Relaxed surfaces of NiPt (P4/mmm)

Miller indices refer to the conventional cell with roughly a = 3.1 Å, c = 2.7 Å. A slab's termination, or an adsorbate's site, needn't be the most stable one. Unless it was free, the lattice is the bulk crystal's, which may come from another functional.

A (110) slab (7 Ni and 7 Pt atoms, net moment 9.2 μB), relaxed in r2SCAN with the first 6 atoms held:
14
Lattice="2.7136 0 0 0 4.4035 0 0 0 27.4305" pbc="T T F"
Ni 0 0 11.514
Pt 1.357 2.202 11.514
Pt 1.357 0 13.715
Ni 0 2.202 13.715
Ni 0 0 15.917
Pt 1.357 2.202 15.917
Ni 0 0 7.106
Pt 1.357 2.202 7.159
Pt 1.357 0 9.328
Ni 0 2.202 9.307
Pt 1.357 0 18.103
Ni 0 2.202 18.124
Ni 0 0 20.324
Pt 1.357 2.202 20.271

A (100) slab (10 Ni and 10 Pt atoms, net moment 12.9 μB), relaxed in r2SCAN with the first 10 atoms held:
20
Lattice="2.7136 0 0 0 6.2275 0 0 0 29.7888" pbc="T T F"
Pt 1.357 1.557 11.781
Pt 1.357 4.671 11.781
Ni 0 0 13.338
Ni 0 3.114 13.338
Pt 1.357 1.557 14.894
Pt 1.357 4.671 14.894
Ni 0 0 16.451
Ni 0 3.114 16.451
Pt 1.357 1.557 18.008
Pt 1.357 4.671 18.008
Ni 0 0 7.429
Pt 1.357 1.719 8.628
Pt 1.357 4.508 8.628
Ni 0 0 10.111
Ni 0 3.114 10.272
Ni 0 0 19.517
Ni 0 3.114 19.678
Pt 1.357 1.395 21.161
Pt 1.357 4.833 21.161
Ni 0 3.114 22.359

A (101) slab (7 Ni and 7 Pt atoms, net moment 9.1 μB), relaxed in r2SCAN:
14
Lattice="3.1138 0 0 0 4.1303 0 0 0 26.4945" pbc="T T F"
Ni 0 1.644 7.086
Pt 1.557 3.705 7.194
Pt 1.557 1.568 9.109
Ni 0 3.642 9.196
Ni 0 1.252 11.203
Pt 1.557 3.303 11.196
Pt 1.557 0.936 13.247
Ni 0 3.001 13.247
Ni 0 0.62 15.292
Pt 1.557 2.699 15.298
Ni 0 2.361 17.298
Pt 1.557 0.304 17.385
Pt 1.557 2.297 19.3
Ni 0 0.228 19.409

A (210) slab (16 Ni and 16 Pt atoms, net moment 21.9 μB), relaxed in r2SCAN with the first 10 atoms held:
32
Lattice="5.4272 0 0 0 6.9626 0 0 0 25.3601" pbc="T T F"
Ni 0 5.57 11.288
Ni 2.714 5.57 11.288
Pt 1.357 0.696 11.984
Pt 4.07 0.696 11.984
Ni 0 2.785 12.68
Ni 2.714 2.785 12.68
Pt 1.357 4.874 13.376
Pt 4.07 4.874 13.376
Ni 0 0 14.073
Ni 2.714 0 14.073
Ni 0 6.732 7.206
Pt 1.375 1.761 7.853
Pt 4.052 1.761 7.853
Ni 0 3.852 8.353
Ni 2.714 3.861 8.376
Pt 1.371 5.924 9.074
Pt 4.056 5.924 9.074
Ni 0 1.169 9.862
Ni 2.714 1.162 9.875
Pt 1.357 3.42 10.582
Pt 4.07 3.42 10.582
Pt 1.356 2.15 14.778
Pt 4.071 2.15 14.778
Ni 0 4.408 15.485
Ni 2.714 4.401 15.498
Pt 1.342 6.609 16.287
Pt 4.085 6.609 16.287
Ni 0 1.709 16.984
Ni 2.714 1.719 17.008
Pt 1.338 3.809 17.507
Pt 4.089 3.809 17.507
Ni 2.714 5.801 18.154
